Relaxed structures: I4/mmm Y2BiO2(103) on P21/c Pb2O3(10-1)

3 cells of Y2BiO2(103) on 2 of Pb2O3(10-1), with [3-3-1] along [111]; the film is strained by −2.1% and −4.1% in the plane and +4.0% along its normal. The learned potential PET-MAD placed the film on the substrate, for up to three pairs of terminations. DFT then relaxed up to 6 Å on each side of the interface, with the rest of the substrate held and the rest of the film rigid, and the same atoms of each slab alone.

The interface (12 Bi, 108 O, 56 Pb and 24 Y atoms), relaxed in r2SCAN+rVV10:
200
Lattice="5.6587 8.4903 0 -5.6587 8.4903 0 0 0 48" pbc="T T F"
O -3.427 5.737 6.99
O 2.231 5.737 6.99
O -0.674 4.028 7.215
O -0.674 12.518 7.215
O -3.62 10.781 7.538
O 2.038 10.781 7.538
Pb -1.531 10.355 7.935
Pb 4.127 10.355 7.935
Pb -1.588 5.79 8.006
Pb -1.588 14.28 8.006
Pb 1.277 4.136 8.109
Pb -4.349 7.993 8.086
Pb 1.31 7.993 8.086
Pb 1.277 12.626 8.109
O -2.132 7.78 8.611
O 3.527 7.78 8.611
O 0.301 6.036 9.004
O 0.301 14.527 9.004
O -2.617 4.652 9.505
O 3.041 4.652 9.505
O 0.344 3.166 9.899
O 0.344 11.657 9.899
O -2.244 10.251 10.255
O 3.415 10.251 10.255
O -4.896 8.591 10.376
O 0.763 8.591 10.376
Pb -1.411 8.078 10.96
Pb 4.247 8.078 10.96
Pb -1.43 3.64 11.066
Pb -1.43 12.13 11.066
Pb -4.21 10.35 11.326
Pb 1.449 10.35 11.326
Pb 1.471 5.864 11.412
Pb 1.471 14.355 11.412
O -0.726 5.425 11.916
O -0.726 13.915 11.916
O 2.313 3.706 12.103
O 2.313 12.196 12.103
O -0.381 2.354 12.522
O -0.381 10.844 12.522
O -3.211 9.325 13.072
O 2.448 9.325 13.072
O -0.516 7.973 13.49
O 5.142 7.973 13.49
O -3.547 6.283 13.737
O 2.111 6.283 13.737
Pb -1.359 5.807 14.193
Pb -1.39 9.847 14.22
Pb 4.269 9.847 14.22
Pb -1.359 14.297 14.193
Pb 1.359 3.631 14.607
Pb -4.269 8.081 14.579
Pb 1.39 8.081 14.579
Pb 1.359 12.121 14.607
O -2.111 11.646 15.062
O 3.547 11.645 15.062
O 0.516 1.465 15.31
O 0.516 9.955 15.31
O -2.448 8.603 15.728
O 3.21 8.603 15.728
O 0.381 7.084 16.278
O 0.381 15.574 16.278
O -2.313 5.732 16.696
O 3.346 5.732 16.696
O 0.718 4.042 16.944
O 0.718 12.532 16.944
Pb -1.47 3.566 17.399
Pb -1.439 7.606 17.427
Pb 4.219 7.606 17.427
Pb -1.471 12.056 17.399
Pb 1.439 5.84 17.786
Pb -4.188 9.88 17.813
Pb 1.47 9.88 17.813
Pb 1.439 14.33 17.786
O -0.718 9.405 18.269
O 4.94 9.405 18.269
O -3.346 7.714 18.516
O 2.313 7.714 18.516
O -0.381 6.362 18.934
O -0.381 14.852 18.934
O -3.211 4.843 19.484
O 2.448 4.843 19.484
O -0.516 3.491 19.902
O -0.516 11.981 19.902
O -3.547 10.291 20.15
O 2.111 10.291 20.15
Pb -1.39 5.365 20.633
Pb -1.359 9.815 20.606
Pb 4.3 9.815 20.606
Pb -1.39 13.855 20.633
Pb 1.39 3.599 20.992
Pb -4.3 7.639 21.019
Pb 1.359 7.639 21.019
Pb 1.39 12.089 20.992
O -2.111 7.163 21.475
O 3.547 7.163 21.475
O 0.516 5.473 21.722
O 0.516 13.963 21.722
O -2.448 4.121 22.14
O -2.448 12.611 22.14
O 0.381 2.602 22.69
O 0.381 11.092 22.69
O -2.313 9.74 23.109
O 3.346 9.74 23.109
O 0.644 8.01 23.319
O -4.905 8.035 23.37
Pb -1.498 7.583 23.805
Pb -1.416 11.598 23.815
Pb -1.409 3.128 23.855
Pb 1.492 5.539 24.025
Pb 4.197 7.713 23.975
Pb 1.447 14.037 24.066
Pb 1.438 9.789 24.218
Pb -4.242 9.86 24.219
O -0.72 5.054 24.498
O -0.696 13.396 24.689
O 2.304 11.737 24.912
O -3.296 11.761 24.914
O -0.274 2.044 25.352
O -0.419 10.314 25.397
O 2.313 8.83 25.876
O -0.324 15.886 26.093
O -3.326 9.139 26.2
O 2.028 5.678 26.373
O -0.592 7.477 26.388
O -3.418 5.706 26.494
Pb -1.261 5.325 26.793
Pb -1.364 14.077 26.776
Pb 1.206 12.026 26.915
Pb 1.648 3.375 27.034
Pb -1.408 9.421 27.163
Pb 1.418 7.583 27.411
Pb -4.312 7.529 27.452
O -1.924 11.387 27.938
Pb 4.266 9.742 27.997
O 2.635 11.304 28.409
O -0.881 8.649 29.031
O 2.264 5.18 29.428
O -1.597 5.42 29.425
O 0.436 13.628 29.396
O 4.184 7.984 29.624
O -0.257 2.382 29.65
Y -1.488 12.668 29.778
Y 0.283 4.464 29.994
Y 2.317 12.716 30.069
Y 2.51 7.038 30.648
Y -1.69 7.308 30.61
O -3.61 8.549 30.587
Y 0.327 15.566 30.681
O 0.373 6.296 31.242
O -3.433 5.942 31.435
O -1.501 14.295 31.44
Bi -1.314 2.156 31.648
Bi -3.292 10.437 31.571
Bi 0.139 10.436 31.601
O -1.562 7.347 32.948
O 2.332 7.343 32.911
O 0.33 15.802 32.968
Y 0.366 6.425 33.403
Y -3.421 6.345 33.536
Y 4.154 6.3 33.593
Y 2.245 9.184 34.146
Y 0.369 0.694 34.15
Y -1.533 9.18 34.16
Bi 0.433 12.13 34.257
Bi -1.477 3.834 34.41
Bi 2.184 3.844 34.523
O -3.42 8.222 34.799
O 0.385 8.202 34.768
O 4.13 8.227 34.793
O 0.363 0.943 36.346
O -1.523 9.434 36.346
O 2.249 9.434 36.346
Y 0.362 3 37.125
Y -3.411 8.544 37.062
Y 0.362 8.544 37.062
Y 4.134 8.544 37.062
Y -1.524 11.49 37.125
Y 2.248 11.49 37.125
Bi -1.525 5.773 37.161
Bi 2.248 5.773 37.161
Bi 0.362 14.263 37.161
O -3.41 10.621 37.858
O 0.362 10.621 37.858
O 4.135 10.621 37.858
O 0.363 3.323 39.373
O -1.523 11.813 39.373
O 2.25 11.813 39.373
Y -1.524 2.429 40.015
Y -3.41 10.919 40.015
Y 0.362 10.919 40.015
Bi -5.302 8.074 40.114
Bi -1.529 8.074 40.114
Bi 2.243 8.074 40.114
Y -3.41 5.268 40.335
Y 0.362 5.268 40.335
Y -1.524 13.758 40.335
O -1.523 4.398 41.032
O 2.249 4.398 41.032
O 0.363 12.888 41.032

The strained slab of I4/mmm Y2BiO2(103) alone (12 Bi, 24 O and 24 Y atoms), relaxed in r2SCAN+rVV10:
60
Lattice="5.6587 8.4903 0 -5.6587 8.4903 0 0 0 24" pbc="T T F"
O -1.505 4.744 6.577
O 2.252 4.662 6.622
O 0.35 13.233 6.578
Y 2.252 12.404 7.234
Y 0.353 3.832 7.304
Y -1.508 12.321 7.305
Bi 0.628 9.544 7.474
Bi 3.879 9.543 7.474
Y -1.501 6.749 7.57
Y 2.252 6.658 7.602
Y 0.346 15.238 7.571
Bi -3.408 9.61 7.678
O 0.355 5.794 8.238
O -3.406 5.87 8.188
O -1.51 14.282 8.24
O -1.512 7.06 9.715
O 0.357 15.548 9.716
O 2.252 7.013 9.751
Y -3.406 6.192 10.425
Y 0.368 0.636 10.546
Y 0.357 6.169 10.466
Y -1.523 9.128 10.546
Y 2.252 9.096 10.547
Y -1.512 14.657 10.467
Bi -1.55 3.47 10.595
Bi 0.4 11.961 10.596
Bi 2.248 3.495 10.666
O -3.406 8.212 11.271
O 0.361 8.209 11.269
O 4.143 8.207 11.269
O 0.366 0.954 12.742
O -1.52 9.444 12.742
O 2.253 9.444 12.742
Y 0.365 3.01 13.521
Y -3.407 8.554 13.458
Y 0.365 8.554 13.458
Y 4.138 8.554 13.458
Y -1.521 11.5 13.521
Y 2.252 11.5 13.521
Bi -1.521 5.783 13.557
Bi 2.251 5.783 13.557
Bi 0.365 14.273 13.557
O -3.407 10.631 14.254
O 0.366 10.631 14.254
O 4.138 10.631 14.254
O 0.367 3.333 15.769
O -1.519 11.823 15.769
O 2.253 11.823 15.769
Y -1.52 2.439 16.411
Y -3.407 10.929 16.411
Y 0.366 10.929 16.411
Bi -5.298 8.084 16.509
Bi -1.526 8.084 16.509
Bi 2.247 8.084 16.509
Y -3.407 5.278 16.731
Y 0.365 5.278 16.731
Y -1.521 13.768 16.731
O -1.52 4.408 17.428
O 2.253 4.408 17.428
O 0.366 12.898 17.428
